Relaxed crystal structures

Cs4Cu6O5 (P-62c), relaxed in r2SCAN+U:
{"group": "P-62c", "cell": {"a": 9.075, "c": 9.045}, "sites": [["Cs", "2a", 0, 0, 0], ["Cs", "6h", 0.2784, 0.8717, 0.25], ["Cu", "12i", 0.482, 0.2859, 0.3866], ["O", "6h", 0.31, 0.2207, 0.25], ["O", "4f", "1/3", "2/3", 0.0108]]}

Rb4Cu6O5 (P-62c), relaxed in r2SCAN+U:
{"group": "P-62c", "cell": {"a": 8.674, "c": 8.733}, "sites": [["Rb", "2a", 0, 0, 0], ["Rb", "6h", 0.2828, 0.874, 0.25], ["Cu", "12i", 0.4748, 0.2864, 0.3926], ["O", "6h", 0.2962, 0.2158, 0.25], ["O", "4f", "1/3", "2/3", 0.0223]]}

Tl4Cu6O5 (P31c), relaxed in r2SCAN+U:
{"group": "P31c", "cell": {"a": 8.401, "c": 8.397}, "sites": [["Tl", "2a", 0, 0, 0.07], ["Tl", "6c", 0.2926, 0.8912, 0.27], ["Cu", "6c", 0.4639, 0.2927, 0.4143], ["Cu", "6c", 0.4659, 0.2963, 0.1126], ["O", "6c", 0.2822, 0.2354, 0.2617], ["O", "2b", "1/3", "2/3", 0.0399], ["O", "2b", "1/3", "2/3", 0.4872]]}

Cs4Cu6O5 (P63/m), relaxed in r2SCAN+U:
{"group": "P6_3/m", "cell": {"a": 9.13, "c": 9.212}, "sites": [["Cs", "2b", 0, 0, 0], ["Cs", "6h", 0.2572, 0.8547, 0.25], ["Cu", "12i", 0.481, 0.2709, 0.3831], ["O", "6h", 0.3083, 0.2016, 0.25], ["O", "4f", "1/3", "2/3", 0.0067]]}

K4Cu6O5 (P-62c), relaxed in r2SCAN+U:
{"group": "P-62c", "cell": {"a": 8.352, "c": 8.439}, "sites": [["K", "2a", 0, 0, 0], ["K", "6h", 0.2838, 0.8771, 0.25], ["Cu", "12i", 0.4688, 0.2879, 0.3988], ["O", "6h", 0.2845, 0.2112, 0.25], ["O", "4f", "1/3", "2/3", 0.034]]}

Rb4Cu6O5 (P31m), relaxed in r2SCAN+U:
{"group": "P31m", "cell": {"a": 8.292, "c": 5.462}, "sites": [["Rb", "1a", 0, 0, 0.363], ["Rb", "3c", 0.6096, 0, 0.8819], ["Cu", "6d", 0.4804, 0.1696, 0.3672], ["O", "3c", 0.3033, 0, 0.1618], ["O", "2b", "1/3", "2/3", 0.5797]]}

Rb4Cu6O5 (P63/m), relaxed in r2SCAN+U:
{"group": "P6_3/m", "cell": {"a": 8.765, "c": 8.917}, "sites": [["Rb", "2b", 0, 0, 0], ["Rb", "6h", 0.2489, 0.8459, 0.25], ["Cu", "12i", 0.4735, 0.2629, 0.3877], ["O", "6h", 0.2941, 0.1859, 0.25], ["O", "4f", "1/3", "2/3", 0.0172]]}

Cs4Cu6O5 (P31m), relaxed in r2SCAN+U:
{"group": "P31m", "cell": {"a": 8.486, "c": 5.715}, "sites": [["Cs", "1a", 0, 0, 0.39], ["Cs", "3c", 0.6204, 0, 0.882], ["Cu", "6d", 0.4856, 0.1679, 0.3654], ["O", "3c", 0.3101, 0, 0.1735], ["O", "2b", "1/3", "2/3", 0.564]]}
